Relaxed surfaces of NbO2 (P42/mnm)

Miller indices refer to the conventional cell with roughly a = 5.0 Å, c = 2.9 Å. A slab's termination, or an adsorbate's site, needn't be the most stable one. Unless it was free, the lattice is the bulk crystal's, which may come from another functional.

A (100) slab (4 Nb and 8 O atoms, net moment 1.5 μB), relaxed in r2SCAN:
12
Lattice="2.8947 0 0 0 4.9402 0 0 0 24.292" pbc="T T F"
O 1.447 4.355 7.334
Nb 0 4.813 8.525
O 1.447 1.136 9.23
O 0 3.492 9.863
Nb 1.447 2.328 10.932
O 0 1.156 11.878
O 1.447 3.626 12.414
Nb 0 4.799 13.36
O 1.447 1.022 14.429
O 0 3.606 15.062
Nb 1.447 2.343 15.767
O 0 1.885 16.958

A (100) slab with H added as an adsorbate (1 H, 16 Nb and 32 O atoms, net moment 3.9 μB), relaxed in r2SCAN with the first 24 atoms held:
49
Lattice="5.7894 4.9402 0 -5.7894 4.9402 0 0 0 24.292" pbc="T T F"
O -4.342 4.355 6.084
O -1.447 4.355 6.084
O 1.447 4.355 6.084
O 4.342 4.355 6.084
Nb -2.895 4.813 7.275
Nb 0 4.813 7.275
Nb 2.895 4.813 7.275
Nb 0 9.754 7.275
O -4.342 6.076 7.98
O -1.447 6.076 7.98
O 1.447 6.076 7.98
O 4.342 6.076 7.98
O -2.895 3.492 8.613
O 0 3.492 8.613
O 2.895 3.492 8.613
O 0 8.432 8.613
Nb -1.447 2.328 9.682
Nb 1.447 2.328 9.682
Nb -1.447 7.269 9.682
Nb 1.447 7.269 9.682
O 0 1.156 10.628
O -2.895 6.096 10.628
O 0 6.096 10.628
O 2.895 6.096 10.628
O -1.416 3.621 11.144
O 1.416 3.621 11.144
O -1.464 8.567 11.169
O 1.464 8.567 11.169
Nb -2.826 4.797 12.103
Nb 0 4.81 12.145
Nb 2.826 4.797 12.103
Nb 0 9.708 12.125
O -4.319 5.973 13.136
O 4.319 5.973 13.136
O -1.48 5.987 13.191
O 1.48 5.987 13.191
O -2.947 3.642 13.773
O 2.947 3.642 13.773
O 0 3.733 13.909
O 0 8.521 13.866
Nb -1.447 2.38 14.42
Nb 1.447 2.38 14.42
Nb -1.525 7.272 14.575
Nb 1.525 7.272 14.575
O 0 6.658 15.591
O 0 1.815 15.799
O -2.945 6.955 15.808
O 2.945 6.955 15.808
H 0 1.47 16.698

A (100) slab (16 Nb and 32 O atoms, net moment 6.7 μB), relaxed in r2SCAN with the first 24 atoms held:
48
Lattice="5.7894 4.9402 0 -5.7894 4.9402 0 0 0 24.292" pbc="T T F"
O -4.342 4.355 6.084
O -1.447 4.355 6.084
O 1.447 4.355 6.084
O 4.342 4.355 6.084
Nb -2.895 4.813 7.275
Nb 0 4.813 7.275
Nb 2.895 4.813 7.275
Nb 0 9.754 7.275
O -4.342 6.076 7.98
O -1.447 6.076 7.98
O 1.447 6.076 7.98
O 4.342 6.076 7.98
O -2.895 3.492 8.613
O 0 3.492 8.613
O 2.895 3.492 8.613
O 0 8.432 8.613
Nb -1.447 2.328 9.682
Nb 1.447 2.328 9.682
Nb -1.447 7.269 9.682
Nb 1.447 7.269 9.682
O 0 1.156 10.628
O -2.895 6.096 10.628
O 0 6.096 10.628
O 2.895 6.096 10.628
O -1.441 3.627 11.158
O 1.441 3.627 11.158
O -1.443 8.568 11.155
O 1.443 8.568 11.155
Nb -2.891 4.791 12.102
Nb 0 4.797 12.133
Nb 2.891 4.791 12.102
Nb 0 9.735 12.132
O -4.32 5.942 13.18
O -1.467 5.941 13.182
O 1.467 5.941 13.182
O 4.32 5.942 13.18
O -2.899 3.591 13.734
O 2.899 3.591 13.734
O 0 3.542 13.832
O 0 8.478 13.826
Nb -1.492 2.315 14.541
Nb 1.492 2.315 14.541
Nb -1.494 7.254 14.544
Nb 1.494 7.254 14.544
O 0 1.629 15.559
O 0 6.569 15.558
O -2.898 7.059 15.856
O 2.898 7.059 15.856

A (100) slab with OH added as an adsorbate (1 H, 16 Nb and 33 O atoms, net moment 2.4 μB), relaxed in r2SCAN with the first 24 atoms held:
50
Lattice="5.7894 4.9402 0 -5.7894 4.9402 0 0 0 24.292" pbc="T T F"
O -4.342 4.355 6.084
O -1.447 4.355 6.084
O 1.447 4.355 6.084
O 4.342 4.355 6.084
Nb -2.895 4.813 7.275
Nb 0 4.813 7.275
Nb 2.895 4.813 7.275
Nb 0 9.754 7.275
O -4.342 6.076 7.98
O -1.447 6.076 7.98
O 1.447 6.076 7.98
O 4.342 6.076 7.98
O -2.895 3.492 8.613
O 0 3.492 8.613
O 2.895 3.492 8.613
O 0 8.432 8.613
Nb -1.447 2.328 9.682
Nb 1.447 2.328 9.682
Nb -1.447 7.269 9.682
Nb 1.447 7.269 9.682
O 0 1.156 10.628
O -2.895 6.096 10.628
O 0 6.096 10.628
O 2.895 6.096 10.628
O -1.442 3.641 11.039
O 1.496 3.646 11.135
O -1.444 8.504 11.121
O 1.395 8.59 11.124
Nb 3.043 4.755 12.114
Nb -0.144 9.7 12.11
Nb -2.707 4.842 12.169
Nb -0.178 4.837 12.176
O -4.377 5.856 13.121
O 1.495 5.85 13.12
O 4.34 6.096 13.122
O -1.445 5.988 13.283
O -3.172 3.549 13.646
O 0.27 3.564 13.697
O 2.931 3.463 13.808
O -0.036 8.41 13.813
Nb -1.455 2.661 14.191
Nb 1.463 2.164 14.476
Nb 1.42 7.108 14.468
Nb -1.447 7.707 15.068
O -0.073 1.877 15.508
O 2.944 6.912 15.521
O 0.016 6.616 15.661
O -2.926 6.654 15.692
O 4.402 4.202 16.243
H 4.648 5.143 16.227

A (100) slab (16 Nb and 32 O atoms, net moment 3.4 μB), relaxed in r2SCAN with the first 24 atoms held:
48
Lattice="5.7894 4.9402 0 -5.7894 4.9402 0 0 0 24.292" pbc="T T F"
O -4.342 4.355 6.084
O -1.447 4.355 6.084
O 1.447 4.355 6.084
O 4.342 4.355 6.084
Nb -2.895 4.813 7.275
Nb 0 4.813 7.275
Nb 2.895 4.813 7.275
Nb 0 9.754 7.275
O -4.342 6.076 7.98
O -1.447 6.076 7.98
O 1.447 6.076 7.98
O 4.342 6.076 7.98
O -2.895 3.492 8.613
O 0 3.492 8.613
O 2.895 3.492 8.613
O 0 8.432 8.613
Nb -1.447 2.328 9.682
Nb 1.447 2.328 9.682
Nb -1.447 7.269 9.682
Nb 1.447 7.269 9.682
O 0 1.156 10.628
O -2.895 6.096 10.628
O 0 6.096 10.628
O 2.895 6.096 10.628
O -1.446 3.634 11.025
O 1.519 3.64 11.135
O -1.447 8.506 11.133
O 1.376 8.58 11.136
Nb 3.04 4.769 12.121
Nb -0.145 9.709 12.121
Nb -2.712 4.829 12.165
Nb -0.183 4.829 12.165
O -4.36 5.884 13.127
O 1.465 5.884 13.127
O 4.342 6.119 13.119
O -1.447 5.96 13.228
O -3.171 3.568 13.68
O 0.277 3.568 13.68
O 2.941 3.569 13.888
O -0.046 8.509 13.889
Nb -1.447 2.664 14.203
Nb 1.495 2.203 14.479
Nb 1.4 7.143 14.479
Nb -1.447 7.848 15.164
O -0.03 1.948 15.508
O 2.925 6.888 15.508
O -2.912 6.796 15.772
O 0.018 6.796 15.772

A (100) slab with C added as an adsorbate (1 C, 8 Nb and 16 O atoms), relaxed in RPBE with the first 16 atoms held:
25
Lattice="2.9279 4.9984 0 -2.9279 4.9984 0 0 0 24.3894" pbc="T T F"
O -1.464 4.425 6.074
O 1.464 4.425 6.074
Nb 0 4.862 7.271
Nb 0 9.861 7.271
O -1.464 6.105 8.007
O 1.464 6.105 8.007
O 0 3.51 8.593
O 0 8.509 8.593
Nb -1.464 7.362 9.722
Nb 1.464 7.362 9.722
O 0 1.216 10.698
O 0 6.214 10.698
O -1.464 3.715 11.192
O 1.464 3.715 11.192
Nb 0 4.863 12.167
Nb 0 9.861 12.167
O -1.461 5.872 12.929
O 1.444 5.971 13.053
O 0.114 3.637 13.559
O -0.157 8.722 13.604
Nb 1.457 3.139 15.11
Nb 1.468 6.271 15.175
O 0.201 1.826 15.797
O 0.11 7.326 15.893
C 1.208 4.674 16.168

A (100) slab with C added as an adsorbate (1 C, 8 Nb and 16 O atoms), relaxed in RPBE with the first 16 atoms held:
25
Lattice="2.9279 4.9984 0 -2.9279 4.9984 0 0 0 24.3894" pbc="T T F"
O -1.464 4.425 6.074
O 1.464 4.425 6.074
Nb 0 4.862 7.271
Nb 0 9.861 7.271
O -1.464 6.105 8.007
O 1.464 6.105 8.007
O 0 3.51 8.593
O 0 8.509 8.593
Nb -1.464 7.362 9.722
Nb 1.464 7.362 9.722
O 0 1.216 10.698
O 0 6.214 10.698
O -1.464 3.715 11.192
O 1.464 3.715 11.192
Nb 0 4.863 12.167
Nb 0 9.861 12.167
O -1.464 5.859 12.83
O 1.464 5.852 12.854
O -0.006 3.816 13.857
O 0.006 8.815 13.857
Nb 1.464 3.211 15.369
Nb -1.464 4.396 15.42
C -1.464 6.312 15.557
O 0.007 3.801 16.477
O -0.007 8.799 16.477

A (100) slab (8 Nb and 16 O atoms), relaxed in RPBE with the first 16 atoms held:
24
Lattice="2.9279 4.9984 0 -2.9279 4.9984 0 0 0 24.3894" pbc="T T F"
O -1.464 4.425 6.074
O 1.464 4.425 6.074
Nb 0 4.862 7.271
Nb 0 9.861 7.271
O -1.464 6.105 8.007
O 1.464 6.105 8.007
O 0 3.51 8.593
O 0 8.509 8.593
Nb -1.464 7.362 9.722
Nb 1.464 7.362 9.722
O 0 1.216 10.698
O 0 6.214 10.698
O -1.464 3.715 11.192
O 1.464 3.715 11.192
Nb 0 4.863 12.167
Nb 0 9.861 12.167
O 1.465 6.094 13.101
O -1.461 6.18 13.075
O 0.174 3.809 13.863
O -0.175 8.798 13.85
Nb -1.462 7.317 14.657
Nb 1.461 5.346 14.889
O 0.012 1.367 15.578
O -0.012 6.373 15.584

A (100) slab with N added as an adsorbate (1 N, 16 Nb and 32 O atoms, net moment 5.6 μB), relaxed in r2SCAN with the first 24 atoms held:
49
Lattice="5.7894 4.9402 0 -5.7894 4.9402 0 0 0 24.292" pbc="T T F"
O -4.342 4.355 6.084
O -1.447 4.355 6.084
O 1.447 4.355 6.084
O 4.342 4.355 6.084
Nb -2.895 4.813 7.275
Nb 0 4.813 7.275
Nb 2.895 4.813 7.275
Nb 0 9.754 7.275
O -4.342 6.076 7.98
O -1.447 6.076 7.98
O 1.447 6.076 7.98
O 4.342 6.076 7.98
O -2.895 3.492 8.613
O 0 3.492 8.613
O 2.895 3.492 8.613
O 0 8.432 8.613
Nb -1.447 2.328 9.682
Nb 1.447 2.328 9.682
Nb -1.447 7.269 9.682
Nb 1.447 7.269 9.682
O 0 1.156 10.628
O -2.895 6.096 10.628
O 0 6.096 10.628
O 2.895 6.096 10.628
O 1.441 3.592 11.123
O -1.445 3.66 11.146
O 1.42 8.549 11.124
O -1.454 8.604 11.149
Nb -3.049 4.799 12.102
Nb 0.132 4.773 12.12
Nb 2.768 4.787 12.122
Nb 0.116 9.754 12.143
O -1.451 5.839 13.143
O 4.31 5.871 13.112
O -4.34 6.012 13.189
O 1.451 5.923 13.28
O 2.933 3.439 13.678
O -2.898 3.539 13.708
O -0.011 3.497 13.791
O 0.005 8.419 13.752
Nb -1.436 7.181 14.432
Nb -1.475 2.249 14.536
Nb 1.545 7.284 14.597
Nb 1.379 2.327 14.682
N 0.017 1.074 15.365
O -0.019 6.678 15.584
O -2.824 6.85 15.698
O 2.909 7.006 15.888
O -0.066 2.332 16.121

A (100) slab (16 Nb and 32 O atoms, net moment 4.6 μB), relaxed in r2SCAN with the first 24 atoms held:
48
Lattice="5.7894 4.9402 0 -5.7894 4.9402 0 0 0 24.292" pbc="T T F"
O -4.342 4.355 6.084
O -1.447 4.355 6.084
O 1.447 4.355 6.084
O 4.342 4.355 6.084
Nb -2.895 4.813 7.275
Nb 0 4.813 7.275
Nb 2.895 4.813 7.275
Nb 0 9.754 7.275
O -4.342 6.076 7.98
O -1.447 6.076 7.98
O 1.447 6.076 7.98
O 4.342 6.076 7.98
O -2.895 3.492 8.613
O 0 3.492 8.613
O 2.895 3.492 8.613
O 0 8.432 8.613
Nb -1.447 2.328 9.682
Nb 1.447 2.328 9.682
Nb -1.447 7.269 9.682
Nb 1.447 7.269 9.682
O 0 1.156 10.628
O -2.895 6.096 10.628
O 0 6.096 10.628
O 2.895 6.096 10.628
O 1.461 3.582 11.149
O 1.44 8.526 11.143
O -1.445 3.66 11.155
O -1.445 8.585 11.176
Nb -3.039 4.807 12.102
Nb 0.15 4.805 12.104
Nb 2.771 4.777 12.138
Nb 0.131 9.718 12.137
O -1.441 5.918 13.07
O 4.346 5.863 13.155
O -4.357 5.994 13.227
O 1.472 6.002 13.221
O 2.893 3.543 13.821
O -2.848 3.637 13.776
O -0.01 3.623 13.775
O 0.003 8.492 13.827
Nb -1.446 2.302 14.409
Nb -1.44 7.166 14.447
Nb 1.325 2.357 14.612
Nb 1.585 7.314 14.595
O -0.009 6.643 15.548
O -2.867 6.641 15.558
O -0.045 1.987 15.836
O 2.944 6.935 15.832

A (100) slab with H added as an adsorbate (1 H, 16 Nb and 32 O atoms, net moment 4.5 μB), relaxed in r2SCAN with the first 24 atoms held:
49
Lattice="5.7894 4.9402 0 -5.7894 4.9402 0 0 0 24.292" pbc="T T F"
O -4.342 4.355 6.084
O -1.447 4.355 6.084
O 1.447 4.355 6.084
O 4.342 4.355 6.084
Nb -2.895 4.813 7.275
Nb 0 4.813 7.275
Nb 2.895 4.813 7.275
Nb 0 9.754 7.275
O -4.342 6.076 7.98
O -1.447 6.076 7.98
O 1.447 6.076 7.98
O 4.342 6.076 7.98
O -2.895 3.492 8.613
O 0 3.492 8.613
O 2.895 3.492 8.613
O 0 8.432 8.613
Nb -1.447 2.328 9.682
Nb 1.447 2.328 9.682
Nb -1.447 7.269 9.682
Nb 1.447 7.269 9.682
O 0 1.156 10.628
O -2.895 6.096 10.628
O 0 6.096 10.628
O 2.895 6.096 10.628
O 1.321 3.636 11.054
O -1.455 3.666 11.134
O -1.428 8.622 11.078
O 1.419 8.551 11.114
Nb 2.728 4.731 12.096
Nb -3.051 4.821 12.142
Nb 0.112 9.716 12.148
Nb 0.054 4.78 12.154
O -1.48 5.86 13.136
O 4.291 5.78 13.165
O -4.369 5.955 13.201
O 1.45 5.866 13.271
O 2.897 3.318 13.377
O -2.861 3.477 13.634
O 0.001 3.422 13.749
O -0.006 8.388 13.766
Nb -1.478 2.219 14.462
Nb -1.545 7.198 14.582
Nb 1.494 7.249 14.577
Nb 1.559 2.332 14.705
H -2.94 5.883 15.082
O -0.017 1.678 15.6
O -0.002 6.623 15.6
O 2.95 3.049 15.813
O 2.941 7.111 15.831

A (100) slab with H added as an adsorbate (1 H, 16 Nb and 32 O atoms, net moment 4.2 μB), relaxed in r2SCAN with the first 24 atoms held:
49
Lattice="5.7894 4.9402 0 -5.7894 4.9402 0 0 0 24.292" pbc="T T F"
O -4.342 4.355 6.084
O -1.447 4.355 6.084
O 1.447 4.355 6.084
O 4.342 4.355 6.084
Nb -2.895 4.813 7.275
Nb 0 4.813 7.275
Nb 2.895 4.813 7.275
Nb 0 9.754 7.275
O -4.342 6.076 7.98
O -1.447 6.076 7.98
O 1.447 6.076 7.98
O 4.342 6.076 7.98
O -2.895 3.492 8.613
O 0 3.492 8.613
O 2.895 3.492 8.613
O 0 8.432 8.613
Nb -1.447 2.328 9.682
Nb 1.447 2.328 9.682
Nb -1.447 7.269 9.682
Nb 1.447 7.269 9.682
O 0 1.156 10.628
O -2.895 6.096 10.628
O 0 6.096 10.628
O 2.895 6.096 10.628
O 1.445 3.587 11.114
O -1.442 3.666 11.124
O -1.458 8.604 11.136
O 1.406 8.563 11.126
Nb 2.757 4.749 12.142
Nb -3.081 4.844 12.105
Nb 0.125 4.76 12.118
Nb 0.116 9.767 12.153
O -1.429 5.855 13.071
O 4.298 5.83 13.162
O 1.443 5.944 13.224
O -4.346 5.999 13.204
O -0.016 3.442 13.72
O 2.927 3.43 13.676
O -2.803 3.605 13.651
O -0.045 8.468 13.746
Nb -1.572 2.272 14.434
Nb -1.452 7.143 14.405
Nb 1.554 7.357 14.521
Nb 1.344 2.426 14.869
O -0.023 6.7 15.524
O -2.857 6.625 15.598
O -0.092 1.647 15.691
H 1.501 3.97 15.757
O 2.893 7.185 15.869

A (100) slab with H added as an adsorbate (1 H, 16 Nb and 32 O atoms, net moment 3.4 μB), relaxed in r2SCAN with the first 24 atoms held:
49
Lattice="5.7894 4.9402 0 -5.7894 4.9402 0 0 0 24.292" pbc="T T F"
O -4.342 4.355 6.084
O -1.447 4.355 6.084
O 1.447 4.355 6.084
O 4.342 4.355 6.084
Nb -2.895 4.813 7.275
Nb 0 4.813 7.275
Nb 2.895 4.813 7.275
Nb 0 9.754 7.275
O -4.342 6.076 7.98
O -1.447 6.076 7.98
O 1.447 6.076 7.98
O 4.342 6.076 7.98
O -2.895 3.492 8.613
O 0 3.492 8.613
O 2.895 3.492 8.613
O 0 8.432 8.613
Nb -1.447 2.328 9.682
Nb 1.447 2.328 9.682
Nb -1.447 7.269 9.682
Nb 1.447 7.269 9.682
O 0 1.156 10.628
O -2.895 6.096 10.628
O 0 6.096 10.628
O 2.895 6.096 10.628
O -1.469 8.607 11.145
O 1.463 8.559 11.052
O 1.464 3.574 11.168
O -1.429 3.659 11.177
Nb 0.149 4.806 12.104
Nb 2.775 4.782 12.146
Nb 0.156 9.738 12.118
Nb -3.039 4.795 12.15
O -1.424 5.924 13.093
O 4.341 5.902 13.124
O 1.475 6.131 13.144
O -4.362 5.99 13.248
O -0.268 8.515 13.649
O -2.684 3.674 13.815
O 0.033 3.694 13.84
O 2.866 3.543 13.902
Nb 1.412 7.63 14.221
Nb -1.313 2.304 14.415
Nb -1.508 7.134 14.51
Nb 1.288 2.373 14.647
O -2.9 6.53 15.596
O 0.042 7.003 15.578
O 2.821 6.984 15.662
O -0.08 2.041 15.945
H 2.635 6.529 16.487

A (100) slab (16 Nb and 32 O atoms, net moment 4.7 μB), relaxed in r2SCAN with the first 24 atoms held:
48
Lattice="5.7894 4.9402 0 -5.7894 4.9402 0 0 0 24.292" pbc="T T F"
O -4.342 4.355 6.084
O -1.447 4.355 6.084
O 1.447 4.355 6.084
O 4.342 4.355 6.084
Nb -2.895 4.813 7.275
Nb 0 4.813 7.275
Nb 2.895 4.813 7.275
Nb 0 9.754 7.275
O -4.342 6.076 7.98
O -1.447 6.076 7.98
O 1.447 6.076 7.98
O 4.342 6.076 7.98
O -2.895 3.492 8.613
O 0 3.492 8.613
O 2.895 3.492 8.613
O 0 8.432 8.613
Nb -1.447 2.328 9.682
Nb 1.447 2.328 9.682
Nb -1.447 7.269 9.682
Nb 1.447 7.269 9.682
O 0 1.156 10.628
O -2.895 6.096 10.628
O 0 6.096 10.628
O 2.895 6.096 10.628
O 1.445 8.558 11.06
O 1.472 3.577 11.165
O -1.438 3.668 11.161
O -1.453 8.605 11.173
Nb -3.046 4.802 12.125
Nb 0.143 4.799 12.102
Nb 2.785 4.795 12.142
Nb 0.139 9.734 12.136
O -1.423 5.923 13.095
O 4.337 5.923 13.141
O 1.451 6.129 13.114
O -4.344 5.986 13.263
O 0.023 3.612 13.788
O -2.666 3.651 13.764
O -0.239 8.565 13.754
O 2.858 3.545 13.873
Nb 1.458 7.578 14.267
Nb -1.407 2.294 14.496
Nb -1.454 7.147 14.503
Nb 1.364 2.368 14.629
O 2.822 6.881 15.534
O -2.882 6.581 15.601
O 0.051 6.888 15.564
O -0.054 2.074 15.885

A (100) slab with N added as an adsorbate (1 N, 16 Nb and 32 O atoms, net moment 4.6 μB), relaxed in r2SCAN with the first 24 atoms held:
49
Lattice="5.7894 4.9402 0 -5.7894 4.9402 0 0 0 24.292" pbc="T T F"
O -4.342 4.355 6.084
O -1.447 4.355 6.084
O 1.447 4.355 6.084
O 4.342 4.355 6.084
Nb -2.895 4.813 7.275
Nb 0 4.813 7.275
Nb 2.895 4.813 7.275
Nb 0 9.754 7.275
O -4.342 6.076 7.98
O -1.447 6.076 7.98
O 1.447 6.076 7.98
O 4.342 6.076 7.98
O -2.895 3.492 8.613
O 0 3.492 8.613
O 2.895 3.492 8.613
O 0 8.432 8.613
Nb -1.447 2.328 9.682
Nb 1.447 2.328 9.682
Nb -1.447 7.269 9.682
Nb 1.447 7.269 9.682
O 0 1.156 10.628
O -2.895 6.096 10.628
O 0 6.096 10.628
O 2.895 6.096 10.628
O 1.449 3.637 11.143
O -1.498 3.668 11.099
O 1.449 8.545 11.084
O -1.395 8.609 11.099
Nb -3.03 4.767 12.097
Nb 0.138 9.708 12.097
Nb 0.16 4.821 12.177
Nb 2.738 4.821 12.177
O -1.517 5.886 13.072
O 4.415 5.886 13.071
O 1.449 5.979 13.204
O -4.34 5.773 13.433
O -0.179 3.582 13.641
O 3.078 3.582 13.641
O -2.89 3.414 13.658
O 0 8.354 13.658
Nb -1.379 2.305 14.322
Nb -1.51 7.245 14.323
Nb 1.45 7.551 15.002
Nb -4.339 5.896 15.352
O -0.108 6.676 15.565
O 3.009 6.677 15.565
O -0.143 1.838 15.758
O -2.746 6.779 15.759
N -4.34 4.186 16.039

A (100) slab (16 Nb and 32 O atoms, net moment 3.7 μB), relaxed in r2SCAN with the first 24 atoms held:
48
Lattice="5.7894 4.9402 0 -5.7894 4.9402 0 0 0 24.292" pbc="T T F"
O -4.342 4.355 6.084
O -1.447 4.355 6.084
O 1.447 4.355 6.084
O 4.342 4.355 6.084
Nb -2.895 4.813 7.275
Nb 0 4.813 7.275
Nb 2.895 4.813 7.275
Nb 0 9.754 7.275
O -4.342 6.076 7.98
O -1.447 6.076 7.98
O 1.447 6.076 7.98
O 4.342 6.076 7.98
O -2.895 3.492 8.613
O 0 3.492 8.613
O 2.895 3.492 8.613
O 0 8.432 8.613
Nb -1.447 2.328 9.682
Nb 1.447 2.328 9.682
Nb -1.447 7.269 9.682
Nb 1.447 7.269 9.682
O 0 1.156 10.628
O -2.895 6.096 10.628
O 0 6.096 10.628
O 2.895 6.096 10.628
O 1.447 3.626 11.144
O -1.423 3.658 11.146
O 1.448 8.498 11.128
O -1.471 8.598 11.146
Nb -3.02 4.768 12.078
Nb 0.126 9.708 12.078
Nb 0.149 4.807 12.187
Nb 2.746 4.807 12.187
O -1.459 6.006 13.041
O 4.354 6.006 13.041
O -4.342 6.038 13.104
O 1.447 6.083 13.235
O -2.967 3.597 13.787
O -0.198 3.659 13.812
O 3.093 3.659 13.812
O 0.073 8.537 13.787
Nb -1.268 2.281 14.422
Nb -1.627 7.221 14.422
Nb -4.342 5.18 14.847
Nb 1.447 7.253 14.849
O -0.042 1.199 15.489
O -2.852 6.139 15.489
O -0.184 6.951 15.752
O 3.079 6.951 15.752
